Relaxed structures from a DFT study of an adlayer of NO on Mo/Si-terminated tetragonal MoSi2(110)

They can include metastable forms and reference structures, such as a clean host or a free molecule. Learned potentials proposed many of the starting structures, and made any amorphous part.

A slab (Mo28N14O14Si56), relaxed in rev-vdW-DF2 with the first 42 atoms held:
112
Lattice="12.0174 0 0 -6.0044 10.4182 0 0 0 22.5" pbc="T T F"
Si 10.746 0.245 6
Mo 8.155 0.744 6
Si 5.564 1.243 6
Si 3.021 1.733 6
Mo 0.43 2.232 6
Si 9.857 2.732 6
Si 7.314 3.222 6
Mo 4.723 3.721 6
Si 2.132 4.22 6
Si -0.411 4.71 6
Mo -3.002 5.209 6
Si 6.424 5.708 6
Si 3.881 6.198 6
Mo 1.29 6.697 6
Si -1.301 7.197 6
Si -3.844 7.686 6
Mo 5.583 8.186 6
Si 2.992 8.685 6
Si 0.449 9.175 6
Mo -2.142 9.674 6
Si -4.733 10.173 6
Mo 0 0 8.274
Si 9.426 0.499 8.274
Si 6.884 0.989 8.274
Mo 4.293 1.488 8.274
Si 1.702 1.988 8.274
Si -0.841 2.477 8.274
Mo 8.585 2.977 8.274
Si 5.994 3.476 8.274
Si 3.451 3.966 8.274
Mo 0.86 4.465 8.274
Si -1.731 4.964 8.274
Si 7.744 5.454 8.274
Mo 5.153 5.953 8.274
Si 2.562 6.452 8.274
Si 0.019 6.942 8.274
Mo -2.572 7.441 8.274
Si 6.854 7.941 8.274
Si 4.312 8.431 8.274
Mo 1.721 8.93 8.274
Si -0.871 9.429 8.274
Si -3.413 9.919 8.274
Si 10.742 0.251 10.521
Si 5.561 1.214 10.522
Si 3.021 1.714 10.518
Si 9.866 2.775 10.505
Si 7.317 3.24 10.489
Si 2.114 4.227 10.542
Mo 9.005 5.204 10.462
Si 6.413 5.726 10.511
Si 3.89 6.165 10.518
Mo 1.301 6.679 10.529
Si -3.841 7.693 10.518
Si 2.992 8.673 10.492
Si 0.421 9.143 10.541
Mo -2.151 9.686 10.545
Mo 8.153 0.756 10.618
Mo 0.43 2.229 10.629
Mo 4.729 3.698 10.579
Si -0.417 4.74 10.617
Si -1.284 7.179 10.572
Mo 5.576 8.192 10.58
Si -4.716 10.163 10.553
Si 7.777 5.521 12.59
Si 2.586 6.531 12.687
Mo -2.592 7.392 12.7
Si -0.983 2.396 12.817
Mo 8.563 3.153 12.819
Si 6.043 3.361 12.763
Si 3.427 3.813 12.787
Mo 5.139 5.95 12.818
Si 6.99 8.068 12.818
Si 4.307 8.488 12.814
Mo 1.778 8.85 12.795
Mo 11.954 0.008 12.853
Si 9.43 0.498 12.855
Si 6.834 0.937 12.861
Mo 4.311 1.464 12.873
Si 1.719 1.847 12.866
Mo 0.895 4.429 12.864
Si -0.902 9.479 12.915
Si -1.755 5.029 13.069
Si -3.395 9.873 13.057
Si -0.089 7.18 13.259
N 1.987 5.656 14.148
N 6.201 7.157 14.144
N 8.146 0.778 14.225
N -0.175 3.209 14.19
O 5.6 4.347 14.188
N 4.202 4.673 14.179
O 1.201 2.823 14.332
O 4.82 7.525 14.28
O 0.615 5.96 14.362
N 8.273 3.337 14.646
N -0.634 8.553 14.554
N 2.002 8.622 14.631
N 11.772 0.105 14.709
N 4.425 1.708 14.747
N -2.658 6.71 14.848
N -1.911 5.559 14.93
N -3.795 9.788 14.982
O 8.145 0.776 15.458
O -0.827 8.775 15.733
O 2.673 0.124 15.759
O 4.675 2.09 15.821
O 8.012 3.509 15.771
O 2.133 8.446 15.774
O 11.555 0.244 15.851
O -3.07 7.245 15.868
O -1.506 5.174 16.103
N -1.394 3.341 16.421
O -0.719 3.238 17.317

A slab (Mo28N14O14Si56), relaxed in rev-vdW-DF2 with the first 42 atoms held:
112
Lattice="12.0174 0 0 -6.0044 10.4182 0 0 0 22.5" pbc="T T F"
Si 10.746 0.245 6
Mo 8.155 0.744 6
Si 5.564 1.243 6
Si 3.021 1.733 6
Mo 0.43 2.232 6
Si 9.857 2.732 6
Si 7.314 3.222 6
Mo 4.723 3.721 6
Si 2.132 4.22 6
Si -0.411 4.71 6
Mo -3.002 5.209 6
Si 6.424 5.708 6
Si 3.881 6.198 6
Mo 1.29 6.697 6
Si -1.301 7.197 6
Si -3.844 7.686 6
Mo 5.583 8.186 6
Si 2.992 8.685 6
Si 0.449 9.175 6
Mo -2.142 9.674 6
Si -4.733 10.173 6
Mo 0 0 8.274
Si 9.426 0.499 8.274
Si 6.884 0.989 8.274
Mo 4.293 1.488 8.274
Si 1.702 1.988 8.274
Si -0.841 2.477 8.274
Mo 8.585 2.977 8.274
Si 5.994 3.476 8.274
Si 3.451 3.966 8.274
Mo 0.86 4.465 8.274
Si -1.731 4.964 8.274
Si 7.744 5.454 8.274
Mo 5.153 5.953 8.274
Si 2.562 6.452 8.274
Si 0.019 6.942 8.274
Mo -2.572 7.441 8.274
Si 6.854 7.941 8.274
Si 4.312 8.431 8.274
Mo 1.721 8.93 8.274
Si -0.871 9.429 8.274
Si -3.413 9.919 8.274
Si 5.582 1.256 10.529
Si 2.993 1.751 10.537
Si 9.848 2.719 10.542
Si 2.139 4.223 10.546
Si -0.422 4.71 10.515
Si 6.416 5.709 10.546
Mo 1.294 6.686 10.536
Si -1.301 7.203 10.514
Si 3.006 8.678 10.544
Si 0.461 9.176 10.505
Mo -2.147 9.699 10.512
Si -4.75 10.186 10.519
Si 10.727 0.245 10.553
Mo 8.153 0.731 10.553
Mo 0.416 2.243 10.555
Si 7.294 3.215 10.563
Mo 4.714 3.726 10.559
Mo 8.999 5.216 10.614
Si 3.882 6.196 10.57
Si -3.863 7.695 10.556
Mo 5.582 8.183 10.566
Si 0.005 6.962 12.689
Si -0.806 9.488 12.665
Si -3.457 9.962 12.673
Mo 4.24 1.446 12.809
Si -0.867 2.456 12.756
Mo 8.593 2.915 12.839
Si 3.453 3.959 12.797
Si -1.71 4.96 12.824
Mo -2.464 7.647 12.82
Si 4.306 8.405 12.773
Mo 1.68 8.866 12.837
Mo 0.01 0.002 12.882
Si 9.421 0.442 12.94
Si 6.882 0.997 12.894
Mo 0.769 4.498 12.864
Si 7.693 5.407 12.888
Mo 5.177 5.933 12.935
Si 2.568 6.398 12.916
Si 1.69 2.022 12.965
Si 5.984 3.408 12.97
Si 6.89 7.943 12.957
N -2.922 5.395 14.21
N 6.511 0.575 14.743
N 4.082 1.08 14.673
N 8.716 2.889 14.741
N 0.462 4.607 14.744
N -2.108 7.883 14.65
N 1.415 8.746 14.733
N 9.764 0.577 14.838
N 1.916 2.579 14.817
N 2.764 6.736 14.764
N -4.552 8.05 14.81
N -5.904 10.298 14.773
N 6.076 3.724 14.876
N 5.146 5.95 14.858
O -2.844 5.437 15.437
O 2.232 6.148 15.647
O 7.196 7.259 15.649
O 3.825 0.7 15.75
O 6.999 1.069 15.703
O 1.31 2.164 15.749
O 5.363 3.285 15.714
O 3.462 10.187 15.652
O 0.04 4.469 15.825
O -1.835 7.95 15.784
O 1.111 8.559 15.847
O 8.928 3.073 15.872
O 6.094 10.082 15.92
O 4.944 5.868 16.005

A slab (Mo28N15O15Si56), relaxed in rev-vdW-DF2 with the first 42 atoms held:
114
Lattice="12.0174 0 0 -6.0044 10.4182 0 0 0 22.5" pbc="T T F"
Si 10.746 0.245 6
Mo 8.155 0.744 6
Si 5.564 1.243 6
Si 3.021 1.733 6
Mo 0.43 2.232 6
Si 9.857 2.732 6
Si 7.314 3.222 6
Mo 4.723 3.721 6
Si 2.132 4.22 6
Si -0.411 4.71 6
Mo -3.002 5.209 6
Si 6.424 5.708 6
Si 3.881 6.198 6
Mo 1.29 6.697 6
Si -1.301 7.197 6
Si -3.844 7.686 6
Mo 5.583 8.186 6
Si 2.992 8.685 6
Si 0.449 9.175 6
Mo -2.142 9.674 6
Si -4.733 10.173 6
Mo 0 0 8.274
Si 9.426 0.499 8.274
Si 6.884 0.989 8.274
Mo 4.293 1.488 8.274
Si 1.702 1.988 8.274
Si -0.841 2.477 8.274
Mo 8.585 2.977 8.274
Si 5.994 3.476 8.274
Si 3.451 3.966 8.274
Mo 0.86 4.465 8.274
Si -1.731 4.964 8.274
Si 7.744 5.454 8.274
Mo 5.153 5.953 8.274
Si 2.562 6.452 8.274
Si 0.019 6.942 8.274
Mo -2.572 7.441 8.274
Si 6.854 7.941 8.274
Si 4.312 8.431 8.274
Mo 1.721 8.93 8.274
Si -0.871 9.429 8.274
Si -3.413 9.919 8.274
Si 10.732 0.269 10.518
Si 5.545 1.224 10.507
Mo 0.379 2.249 10.535
Si 9.862 2.745 10.522
Si 7.316 3.227 10.499
Mo 4.764 3.711 10.535
Mo -2.981 5.224 10.507
Si 6.435 5.72 10.5
Si 3.906 6.148 10.492
Mo 1.277 6.703 10.532
Si -1.287 7.198 10.528
Si -3.839 7.702 10.487
Si 2.993 8.666 10.492
Mo 8.146 0.717 10.612
Si 3.005 1.762 10.611
Si 2.144 4.164 10.632
Si -0.415 4.716 10.556
Mo 5.578 8.196 10.576
Si 0.423 9.173 10.551
Mo -2.148 9.676 10.554
Si -4.705 10.244 10.557
Si 7.775 5.467 12.615
Si 2.624 6.314 12.555
Si 6.847 1.141 12.73
Si 6.966 8.089 12.724
Si 5.971 3.492 12.778
Mo 5.198 5.968 12.796
Mo -2.652 7.432 12.818
Si 4.306 8.514 12.754
Mo 5.989 10.414 12.832
Mo 4.389 1.449 12.915
Si -0.85 2.537 12.868
Mo 8.539 3.076 12.854
Mo 0.889 4.596 12.906
Si -1.702 4.95 12.924
Si -0.046 6.973 12.91
Mo 1.833 8.771 12.87
Si -0.875 9.374 12.941
Si -3.387 9.905 12.95
Si 9.425 0.534 12.967
Si 3.164 3.64 13.452
Si 1.546 1.649 14.044
N 7.497 0.134 14.089
N 6.218 7.213 14.094
N 4.213 4.86 14.177
O 4.824 7.562 14.206
O 5.586 4.433 14.295
N -0.057 2.438 14.618
N 2.182 8.119 14.589
N -0.474 8.23 14.566
N 5.864 10.005 14.648
N 4.787 1.534 14.732
N 8.291 3.149 14.72
N -3.006 7.403 14.694
N 2.443 0.15 14.757
N 1.042 5.048 14.755
N -2.079 5.29 14.822
N 9.699 1.062 14.851
N 2.523 2.872 15
O 7.255 0.149 15.309
O -1.238 5.386 15.648
O 2.34 7.894 15.717
O -0.447 2.715 15.751
O 1.427 5.288 15.829
O -3.241 7.559 15.822
O -0.506 8.304 15.76
O 5.819 9.721 15.781
O 9.274 0.784 15.905
O 4.978 1.595 15.877
O 8.047 3.201 15.861
O -3.153 10.249 15.862
O 2.581 2.985 16.22
